Relaxed structures: Fm-3m BaO(100) on I41/a SrMoO4(001)

2 cells of BaO(100) on 1 of SrMoO4(001), with [010] along [100]; the film is strained by −2.3% and −2.3% in the plane and +1.8% along its normal. The learned potential PET-MAD placed the film on the substrate, for up to three pairs of terminations. DFT then relaxed up to 6 Å on each side of the interface, with the rest of the substrate held and the rest of the film rigid, and the same atoms of each slab alone.

The interface (14 Ba, 7 Mo, 42 O and 7 Sr atoms), relaxed in r2SCAN+rVV10:
70
Lattice="5.3917 0 0 0 5.3917 0 0 0 51.84" pbc="T T F"
O 4.553 1.185 6.503
O 0.833 4.214 6.5
Mo 5.388 0.002 7.489
Sr 2.691 2.696 7.47
O 1.288 0.849 8.411
O 4.1 4.542 8.409
O 4.12 1.903 9.428
O 1.27 3.488 9.429
Sr 2.694 0 10.396
Mo 5.391 2.695 10.387
O 0.76 1.437 11.375
O 4.63 3.954 11.375
O 3.457 1.424 12.397
O 1.934 3.968 12.397
Sr 0 0 13.377
Mo 2.696 2.696 13.377
O 1.424 1.934 14.357
O 3.968 3.457 14.357
O 3.968 0.761 15.37
O 1.424 4.63 15.37
Mo 2.696 0 16.35
Sr 0 2.696 16.35
O 1.934 1.272 17.33
O 3.457 4.12 17.33
O 4.63 1.272 18.343
O 0.761 4.12 18.343
Mo 0 0 19.323
Sr 2.696 2.696 19.323
O 1.272 0.761 20.303
O 4.12 4.63 20.303
O 4.151 1.918 21.325
O 1.241 3.473 21.325
Mo 0 2.695 22.324
Sr 2.696 5.391 22.279
O 0.833 1.465 23.304
O 4.561 3.927 23.303
O 3.556 1.367 24.23
O 1.839 4.024 24.234
Mo 2.698 2.695 25.071
Sr 0.001 0 25.364
O 1.533 1.91 26.128
O 3.865 3.476 26.127
O 0 0 27.905
Ba 2.697 0 28.383
Ba 0.001 2.696 28.392
O 2.692 2.703 28.822
O 2.698 0.001 31.148
O 0 2.694 31.283
Ba 2.697 2.696 31.298
Ba 0.002 5.391 31.264
O 0.001 0 34.085
Ba 2.697 0 34.085
Ba 0.001 2.696 34.085
O 2.697 2.696 34.085
Ba 0.001 0 36.894
O 2.697 0 36.894
O 0.001 2.696 36.894
Ba 2.697 2.696 36.894
O 0.001 0 39.703
Ba 2.697 0 39.703
Ba 0.001 2.696 39.703
O 2.697 2.696 39.703
Ba 0.003 0.002 42.525
Ba 2.698 2.698 42.525
O 2.691 0.001 42.589
O 5.387 2.696 42.589
O 2.695 2.685 45.147
O 5.391 5.381 45.147
Ba 0.001 2.693 45.315
Ba 2.697 5.389 45.315

The strained slab of Fm-3m BaO(100) alone (14 Ba and 14 O atoms), relaxed in r2SCAN+rVV10:
28
Lattice="5.3917 0 0 0 5.3917 0 0 0 30.24" pbc="T T F"
Ba 0.004 2.694 6.71
Ba 2.699 5.39 6.709
O 2.701 2.691 6.867
O 0.006 5.386 6.867
O 0.004 2.694 9.397
O 2.699 5.389 9.395
Ba 2.7 2.695 9.492
Ba 0.004 5.391 9.492
O 0.004 0 12.31
Ba 2.7 0 12.31
Ba 0.004 2.695 12.31
O 2.7 2.695 12.31
Ba 0.004 0 15.119
O 2.7 0 15.119
O 0.004 2.695 15.119
Ba 2.7 2.695 15.119
O 0.004 0 17.928
Ba 2.7 0 17.928
Ba 0.004 2.695 17.928
O 2.7 2.695 17.928
Ba 0.006 0.001 20.749
Ba 2.701 2.697 20.749
O 2.694 0 20.814
O 5.39 2.696 20.814
O 2.698 2.685 23.372
O 0.002 5.381 23.372
Ba 0.004 2.693 23.539
Ba 2.7 5.388 23.539
